Relaxed point defects in Ni5Si3 (P63/mcm)

Each is one defect in a periodic cell, named by the atoms that it adds and removes. Nearby atoms may have rearranged, and its site needn't be the most stable one. Unless it was free, the lattice is the bulk crystal's, which may come from another functional.

One interstitial Br atom (BrNi60Si36), relaxed in r2SCAN with the lattice free:
97
Lattice="0 0 -9.4646 0 -11.5372 0 -9.9915 5.7686 0" pbc="T T T"
Ni -0.88 -10.014 -8.261
Si -2.051 -7.985 -8.301
Ni -4.215 -7.306 -8.321
Ni -8.229 -5.771 -8.261
Si -5.886 -5.771 -8.301
Ni -1.557 -5.771 -8.321
Ni -4.215 -4.236 -8.321
Si -2.051 -3.557 -8.301
Si -5.378 -2.222 -8.268
Ni -0.88 -1.528 -8.261
Si -9.223 -0.002 -8.268
Si -5.378 2.218 -8.268
Si -8.679 -3.5 -8.162
Ni -7.528 -1.506 -8.25
Ni -4.924 -0.002 -8.25
Si -2.621 -0.002 -8.162
Ni -7.528 1.501 -8.25
Si -8.679 3.495 -8.162
Ni -6.643 -3.838 -7.1
Ni -9.99 -1.905 -7.1
Ni -3.347 -1.935 -7.1
Ni -9.99 1.901 -7.1
Ni -3.347 1.93 -7.1
Ni -6.643 3.833 -7.1
Si -1.31 -9.269 -6.038
Si -7.368 -5.771 -6.038
Si -1.31 -2.273 -6.038
Si -4.611 -7.991 -5.931
Ni -2.462 -7.274 -5.95
Ni -5.065 -5.771 -5.95
Si -0.766 -5.771 -5.931
Ni -2.462 -4.268 -5.95
Ni -9.109 -4.245 -5.939
Si -4.611 -3.551 -5.931
Si -7.938 -2.217 -5.898
Ni -5.774 -1.537 -5.878
Ni -8.432 -0.002 -5.878
Si -4.103 -0.002 -5.898
Ni -1.761 -0.002 -5.939
Ni -5.774 1.532 -5.878
Si -7.938 2.212 -5.898
Ni -9.109 4.24 -5.939
Ni -3.376 -9.568 -4.735
Ni -6.594 -7.71 -4.735
Ni -0.018 -7.629 -4.735
Ni -0.018 -3.913 -4.735
Ni -6.594 -3.833 -4.735
Ni -3.376 -1.974 -4.735
Ni -0.936 -9.916 -3.931
Ni -8.116 -5.771 -3.931
Ni -0.936 -1.626 -3.931
Si -8.661 -3.468 -3.689
Si -2.658 -0.002 -3.689
Si -8.661 3.463 -3.689
Si -2.053 -7.981 -3.547
Ni -4.208 -7.293 -3.516
Si -5.882 -5.771 -3.547
Ni -1.572 -5.771 -3.516
Ni -4.208 -4.249 -3.516
Si -2.053 -3.561 -3.547
Si -5.362 -2.25 -3.508
Ni -7.511 -1.477 -3.533
Si -9.255 -0.002 -3.508
Ni -4.957 -0.002 -3.533
Ni -7.511 1.472 -3.533
Si -5.362 2.245 -3.508
Ni -6.755 -3.903 -2.367
Ni -9.99 -2.035 -2.367
Ni -3.234 -1.87 -2.367
Ni -3.234 1.865 -2.367
Ni -9.99 2.03 -2.367
Ni -6.755 3.898 -2.367
Br -9.99 5.766 -2.367
Si -4.627 -8.018 -1.227
Ni -2.478 -7.246 -1.202
Ni -5.032 -5.771 -1.202
Si -0.734 -5.771 -1.227
Ni -2.478 -4.296 -1.202
Si -4.627 -3.524 -1.227
Si -7.936 -2.213 -1.187
Ni -5.781 -1.525 -1.219
Ni -8.418 -0.002 -1.219
Si -4.108 -0.002 -1.187
Ni -5.781 1.52 -1.219
Si -7.936 2.208 -1.187
Si -1.329 -9.237 -1.046
Si -7.331 -5.771 -1.046
Si -1.329 -2.306 -1.046
Ni -9.053 -4.147 -0.804
Ni -1.874 -0.002 -0.804
Ni -9.053 4.143 -0.804
Ni -6.614 -3.799 0.001
Ni -9.971 -1.861 0.001
Ni -3.395 -1.941 0.001
Ni -9.971 1.856 0.001
Ni -3.395 1.936 0.001
Ni -6.614 3.794 0.001
